Relaxed surfaces of Y2AsO (R-3m)

Miller indices refer to the conventional cell with roughly a = 3.8 Å, c = 17.7 Å. A slab's termination, or an adsorbate's site, needn't be the most stable one. Unless it was free, the lattice is the bulk crystal's, which may come from another functional.

A (10-14) slab with Y2 beyond the crystal's formula (8 As, 8 O and 18 Y atoms), relaxed in r2SCAN+rVV10:
34
Lattice="3.7702 0 0 0 14.9509 0 0 0 28.5714" pbc="T T F"
Y 1.885 3.083 8.148
O 0 2.372 8.738
As 1.885 5.465 9.843
As 1.885 13.289 9.886
Y 0 0.434 10.112
Y 0 7.514 10.179
Y 0 11.359 10.529
O 1.885 2.092 10.664
Y 0 3.642 10.842
As 0 0.094 12.831
As 0 7.526 12.895
Y 1.885 9.627 12.905
O 0 11.401 12.931
Y 1.885 2.12 12.989
Y 1.885 13.009 12.963
Y 1.885 5.495 13.143
O 0 3.83 13.196
Y 0 11.488 15.428
O 1.885 13.153 15.376
Y 0 3.974 15.609
O 1.885 5.582 15.64
Y 0 14.863 15.583
As 1.885 1.939 15.74
Y 0 7.356 15.667
As 1.885 9.457 15.677
Y 1.885 13.341 17.729
O 0 14.891 17.907
Y 1.885 5.623 18.043
Y 1.885 9.469 18.393
Y 1.885 1.598 18.459
As 0 3.694 18.685
As 0 11.518 18.729
O 1.885 14.611 19.834
Y 0 13.9 20.424

A (10-14) slab with Y4O2 beyond the crystal's formula (8 As, 10 O and 20 Y atoms), relaxed in r2SCAN+rVV10:
38
Lattice="3.7702 0 0 0 14.9509 0 0 0 26.1556" pbc="T T F"
As 1.885 9.281 7.344
Y 0 11.298 7.456
Y 0 4.166 7.73
O 1.885 5.501 7.833
Y 0 0.411 7.917
Y 0 7.388 8.027
O 1.885 0.36 8.938
As 0 11.326 10.175
Y 1.885 5.847 10.284
Y 1.885 9.237 10.337
Y 1.885 13.406 10.268
As 0 3.713 10.41
O 0 7.544 10.373
Y 1.885 1.695 10.772
O 0 0.277 10.953
Y 0 7.662 12.801
Y 0 11.088 12.944
O 1.885 9.422 13.005
As 1.885 5.639 13.078
As 1.885 13.115 13.078
Y 0 0.19 13.212
O 1.885 1.857 13.15
Y 0 3.616 13.355
O 0 11.002 15.203
Y 1.885 9.583 15.384
As 0 7.566 15.746
Y 1.885 2.042 15.819
O 0 3.734 15.783
Y 1.885 5.431 15.871
Y 1.885 12.824 15.888
As 0 14.903 15.98
O 1.885 10.918 17.217
Y 0 3.891 18.129
Y 0 10.867 18.239
O 1.885 5.777 18.322
Y 0 7.113 18.426
Y 0 14.931 18.699
As 1.885 1.997 18.812

A (10-14) slab (6 As, 6 O and 12 Y atoms), relaxed in r2SCAN+rVV10:
24
Lattice="3.7702 0 0 0 7.4755 0 0 0 28.8099" pbc="T T F"
As 1.885 1.829 7.437
Y 0 3.907 7.777
O 1.885 5.617 7.947
Y 0 7.33 8.009
O 0 0.006 10.309
Y 1.885 5.787 10.338
Y 1.885 1.692 10.428
As 0 3.731 10.439
Y 0 0.235 12.901
As 1.885 5.659 13.12
O 1.885 1.96 13.154
Y 0 3.615 13.199
Y 1.885 2.09 15.611
As 0 0.046 15.69
O 0 3.745 15.656
Y 1.885 5.47 15.909
As 1.885 1.974 18.371
Y 0 4.012 18.382
O 1.885 5.699 18.501
Y 0 7.393 18.472
Y 1.885 5.85 20.801
O 0 0.088 20.863
Y 1.885 1.798 21.033
As 0 3.875 21.373

A (10-14) slab with Y2O2 beyond the crystal's formula (8 As, 10 O and 18 Y atoms), relaxed in r2SCAN+rVV10:
36
Lattice="3.7702 0 0 0 14.9509 0 0 0 28.5714" pbc="T T F"
Y 1.885 3.151 8.211
O 0 2.416 8.768
As 1.885 5.592 9.858
As 1.885 13.218 9.905
Y 0 0.451 10.115
Y 0 7.757 10.283
O 1.885 9.398 10.435
Y 0 11.22 10.495
O 1.885 2.139 10.656
Y 0 3.73 10.877
As 0 0.103 12.829
Y 1.885 9.599 12.82
O 0 11.355 12.807
Y 1.885 13.019 12.911
Y 1.885 2.143 12.984
As 0 7.531 12.958
O 0 3.852 13.23
Y 1.885 5.496 13.207
O 1.885 13.131 15.341
Y 0 11.487 15.365
As 1.885 9.452 15.614
Y 0 14.84 15.587
As 1.885 1.929 15.743
Y 0 3.964 15.661
O 1.885 5.628 15.764
Y 0 7.384 15.751
Y 1.885 13.253 17.694
O 0 14.844 17.916
Y 1.885 5.763 18.077
O 0 7.585 18.136
Y 1.885 9.226 18.288
Y 1.885 1.581 18.456
As 0 3.765 18.666
As 0 11.391 18.713
O 1.885 14.567 19.803
Y 0 13.832 20.36
